Relaxed structures: Ge2CO2

In Ge2CO2, every Ge atom was replaced by Si, Ti or Sn. Each began in the structure of Ge2CO2, and the atoms and the lattice relaxed within its symmetry.

Sn2CO2 (I-4m2), unstable to distortion according to a learned potential, relaxed in PBE+D3(BJ) (VASP):
{"group": "I-4m2", "cell": {"a": 3.508, "c": 11.834}, "sites": [["C", "2b", 0, 0, 0.5], ["O", "4e", 0, 0, 0.1913], ["Sn", "4f", 0, 0.5, 0.6065]]}

Ti2CO2 (I-4m2), held on the lattice of Ge2CO2, relaxed in PBE+D3(BJ) (VASP):
{"group": "I-4m2", "cell": {"a": 3.131, "c": 12.408}, "sites": [["C", "2b", 0, 0, 0.5], ["O", "4e", 0, 0, 0.1762], ["Ti", "4f", 0, 0.5, 0.6019]]}
